Relaxed crystal structures

NiWN2 (P63/mmc), relaxed in r2SCAN+rVV10:
{"group": "P6_3/mmc", "cell": {"a": 2.872, "c": 10.593}, "sites": [["Ni", "2a", 0, 0, 0], ["W", "2b", 0, 0, 0.25], ["N", "4f", "1/3", "2/3", 0.1273]]}

AgNiO2 (P63/mmc), relaxed in r2SCAN+rVV10:
{"group": "P6_3/mmc", "cell": {"a": 2.909, "c": 12.2}, "sites": [["Ni", "2a", 0, 0, 0], ["Ag", "2c", "1/3", "2/3", 0.25], ["O", "4f", "1/3", "2/3", 0.08]]}

HgNiO2 (P63/mmc), relaxed in r2SCAN+rVV10:
{"group": "P6_3/mmc", "cell": {"a": 3.101, "c": 12.023}, "sites": [["Ni", "2a", 0, 0, 0], ["Hg", "2c", "1/3", "2/3", 0.25], ["O", "4f", "1/3", "2/3", 0.0829]]}

La2NiMnO6 (P63/mmc), relaxed in r2SCAN+rVV10:
{"group": "P6_3/mmc", "cell": {"a": 5.311, "c": 10.161}, "sites": [["Mn", "2a", 0, 0, 0], ["Ni", "2c", "1/3", "2/3", 0.25], ["La", "4f", "1/3", "2/3", 0.5813], ["O", "12k", 0.1708, 0.3416, 0.104]]}

CsNiCrCl6 (Cmc21), relaxed in r2SCAN+rVV10:
{"group": "Cmc2_1", "cell": {"a": 6.67, "b": 12.399, "c": 10.993}, "sites": [["Cs", "4a", 0, 0.2495, 0], ["Ni", "4a", 0, 0.0958, 0.3994], ["Cr", "4a", 0, 0.432, 0.638], ["Cl", "4a", 0, 0.2499, 0.5209], ["Cl", "4a", 0, 0.4162, 0.2419], ["Cl", "8b", 0.2455, 0.1527, 0.2571], ["Cl", "8b", 0.2476, 0.0065, 0.0011]]}

La2NiMnO6 (P63/mmc), relaxed in r2SCAN+rVV10:
{"group": "P6_3/mmc", "cell": {"a": 5.325, "c": 9.981}, "sites": [["Ni", "2a", 0, 0, 0], ["Mn", "2c", "1/3", "2/3", 0.25], ["La", "4f", "1/3", "2/3", 0.5796], ["O", "12k", 0.1742, 0.3484, 0.1094]]}

La2NiTcO6 (P63/mmc), relaxed in r2SCAN+rVV10:
{"group": "P6_3/mmc", "cell": {"a": 5.388, "c": 10.109}, "sites": [["Ni", "2a", 0, 0, 0], ["Tc", "2c", "1/3", "2/3", 0.25], ["La", "4f", "1/3", "2/3", 0.5795], ["O", "12k", 0.1776, 0.3552, 0.1105]]}

La2NiVO6 (P63/mmc), relaxed in r2SCAN+rVV10:
{"group": "P6_3/mmc", "cell": {"a": 5.391, "c": 9.782}, "sites": [["Ni", "2a", 0, 0, 0], ["V", "2c", "1/3", "2/3", 0.25], ["La", "4f", "1/3", "2/3", 0.5768], ["O", "12k", 0.1781, 0.3562, 0.1158]]}

La2NiCrO6 (P63/mmc), relaxed in r2SCAN+rVV10:
{"group": "P6_3/mmc", "cell": {"a": 5.339, "c": 9.831}, "sites": [["Ni", "2a", 0, 0, 0], ["Cr", "2c", "1/3", "2/3", 0.25], ["La", "4f", "1/3", "2/3", 0.5797], ["O", "12k", 0.1769, 0.3538, 0.1136]]}

LaNiO3 (C2/m), relaxed in r2SCAN+rVV10:
{"group": "C2/m", "cell": {"a": 9.598, "b": 5.217, "c": 10.039, "beta": 108.14}, "sites": [["La", "4i", 0.3052, 0, 0.3999], ["La", "4i", 0.35, 0, 0.0757], ["Ni", "2a", 0, 0, 0], ["Ni", "2c", 0, 0, 0.5], ["Ni", "4i", 0.3834, 0, 0.7303], ["O", "4i", 0.1345, 0, 0.904], ["O", "4i", 0.2014, 0, 0.5882], ["O", "8j", 0.0342, 0.2662, 0.3837], ["O", "8j", 0.1233, 0.2493, 0.1218]]}

NiAuO2 (P63/mmc), relaxed in r2SCAN+rVV10:
{"group": "P6_3/mmc", "cell": {"a": 2.939, "c": 12.034}, "sites": [["Ni", "2a", 0, 0, 0], ["Au", "2c", "1/3", "2/3", 0.25], ["O", "4f", "1/3", "2/3", 0.0815]]}
